Relaxed structures: Al0.125Ga0.875As/In0.1875Ga0.8125As0.25P0.75 on GaAs(110)

Each layer is strained to the substrate's lattice, and an alloy is one quasirandom cell.

Bulk In0.1875Ga0.8125As0.25P0.75, strained in its (110) plane (4 As, 13 Ga, 3 In and 12 P atoms), relaxed in r2SCAN+rVV10:
32
Lattice="7.9917 0 0 0 11.302 0 0 0 7.8219" pbc="T T T"
As 2.098 4.172 0.963
Ga 4.023 5.699 0.988
In 7.964 5.682 0.992
As 2.095 9.775 0.984
P 5.891 9.801 0.974
Ga 4.02 11.291 0.997
In 7.965 11.26 0.956
P 5.885 4.261 1.063
P 4.019 1.408 2.958
As 7.967 1.524 3.02
Ga 2.074 2.823 3.005
Ga 5.913 2.889 2.973
P 4 7.059 2.957
P 7.98 7.164 3.03
Ga 2.025 8.393 2.97
Ga 5.957 8.481 2.973
P 5.98 4.367 4.813
P 2.022 4.281 4.894
Ga 0.006 5.677 4.873
Ga 3.994 5.665 4.882
As 2.016 9.892 4.878
P 5.975 9.908 4.896
Ga 4.035 11.294 4.878
Ga 7.954 11.275 4.903
P 0.082 1.43 6.743
P 7.973 7.142 6.748
P 3.929 1.32 6.831
Ga 2.04 2.776 6.762
In 5.966 2.831 6.814
P 4.015 7.038 6.823
Ga 2.035 8.388 6.804
Ga 5.953 8.469 6.806

A superlattice of the two layers (4 Al, 40 As, 54 Ga, 6 In and 24 P atoms), relaxed in r2SCAN:
128
Lattice="7.9917 0 0 0 11.302 0 0 0 31.6289" pbc="T T T"
Ga 3.973 0.001 0.933
As 1.997 4.25 0.939
As 5.995 9.9 0.936
Al 0.019 0.007 0.962
Ga 0.014 5.709 0.96
Ga 3.981 5.708 0.951
As 1.992 9.86 0.991
As 5.994 4.336 1.079
As 3.994 1.429 2.943
As 0 1.434 2.957
Ga 1.999 2.858 2.957
Ga 5.991 2.853 3.01
As 0.008 7.101 2.974
As 3.989 7.096 2.973
Ga 2.002 8.51 3.014
Ga 5.991 8.508 2.96
Ga 4 0.034 4.964
Ga 7.988 0.036 4.966
As 2 4.263 4.964
As 5.992 4.262 5.003
Ga 3.997 5.677 4.966
Ga 7.991 5.678 4.964
As 1.999 9.931 4.994
As 5.994 9.917 4.965
As 0.001 1.445 6.966
As 3.996 1.442 6.971
Al 1.999 2.856 6.967
Ga 5.992 2.855 6.996
As 0 7.093 6.962
As 3.996 7.089 6.968
Ga 2.001 8.505 6.979
Ga 5.991 8.505 6.97
Ga 3.997 0.027 8.974
Al 7.99 0.026 8.954
As 1.999 4.268 8.968
As 5.994 4.271 8.989
Ga 0.001 5.682 8.961
Ga 3.996 5.684 8.975
As 1.996 9.92 8.973
As 5.995 9.915 8.978
As 0.001 1.439 10.943
As 3.995 1.448 10.974
Ga 1.996 2.863 10.975
Ga 5.997 2.853 10.983
As 0.001 7.089 10.956
As 3.994 7.098 10.973
Ga 1.997 8.508 10.969
Ga 5.994 8.502 10.983
Ga 7.986 0.035 12.942
Ga 4.001 0.025 12.966
As 2.004 4.265 12.986
As 5.988 4.267 12.979
Ga 4 5.674 12.958
Ga 7.988 5.684 12.955
As 2.003 9.924 12.964
As 5.989 9.918 12.987
As 7.977 1.505 14.885
As 7.981 7.157 14.902
Ga 2.042 8.481 14.94
As 4.006 1.375 15.006
Al 2.034 2.824 14.972
Ga 5.949 2.865 14.987
As 4.013 7.036 14.985
Ga 5.954 8.525 15.009
As 2.103 4.161 17.009
P 5.893 4.162 16.966
Ga 4.046 5.639 17.02
In 7.95 5.625 17.005
As 2.102 9.804 16.976
P 5.895 9.792 17.021
In 7.951 11.256 16.967
Ga 4.047 11.283 17.051
Ga 5.924 2.858 18.94
Ga 2.031 8.363 18.937
P 4.026 1.393 18.994
As 7.974 1.498 19.043
Ga 2.078 2.795 19.033
P 4.014 7.026 18.965
P 7.981 7.131 19.027
Ga 5.965 8.449 18.992
P 5.985 4.343 20.783
P 2.023 4.256 20.911
Ga 3.996 5.638 20.891
Ga 0.009 5.655 20.879
As 2.021 9.852 20.866
P 5.979 9.878 20.909
Ga 7.96 11.241 20.92
Ga 4.039 11.263 20.895
P 3.93 1.294 22.839
P 0.084 1.397 22.761
Ga 2.04 2.747 22.772
In 5.969 2.805 22.793
P 4.015 7.01 22.831
P 7.971 7.112 22.761
Ga 2.032 8.359 22.805
Ga 5.953 8.442 22.816
As 2.095 4.142 24.793
Ga 4.021 5.667 24.813
In 7.963 5.654 24.832
As 2.091 9.748 24.81
P 5.889 9.776 24.797
In 7.962 11.237 24.808
Ga 4.017 11.262 24.821
P 5.885 4.229 24.873
P 4.015 1.376 26.779
Ga 2.071 2.791 26.831
Ga 5.906 2.864 26.79
P 3.997 7.026 26.78
Ga 2.022 8.363 26.797
Ga 5.951 8.455 26.788
As 7.961 1.497 26.882
P 7.974 7.139 26.874
P 5.977 4.335 28.636
P 2.01 4.253 28.709
Ga 0.003 5.641 28.712
Ga 3.985 5.641 28.713
As 2.008 9.858 28.709
P 5.976 9.875 28.707
Ga 4.027 11.27 28.703
Ga 7.953 11.239 28.764
P 3.909 1.352 30.618
Ga 1.999 2.776 30.587
In 5.998 2.786 30.629
P 7.983 7.049 30.637
P 3.999 7.058 30.629
Ga 5.989 8.417 30.597
P 0.092 1.344 30.658
Ga 1.998 8.381 30.657
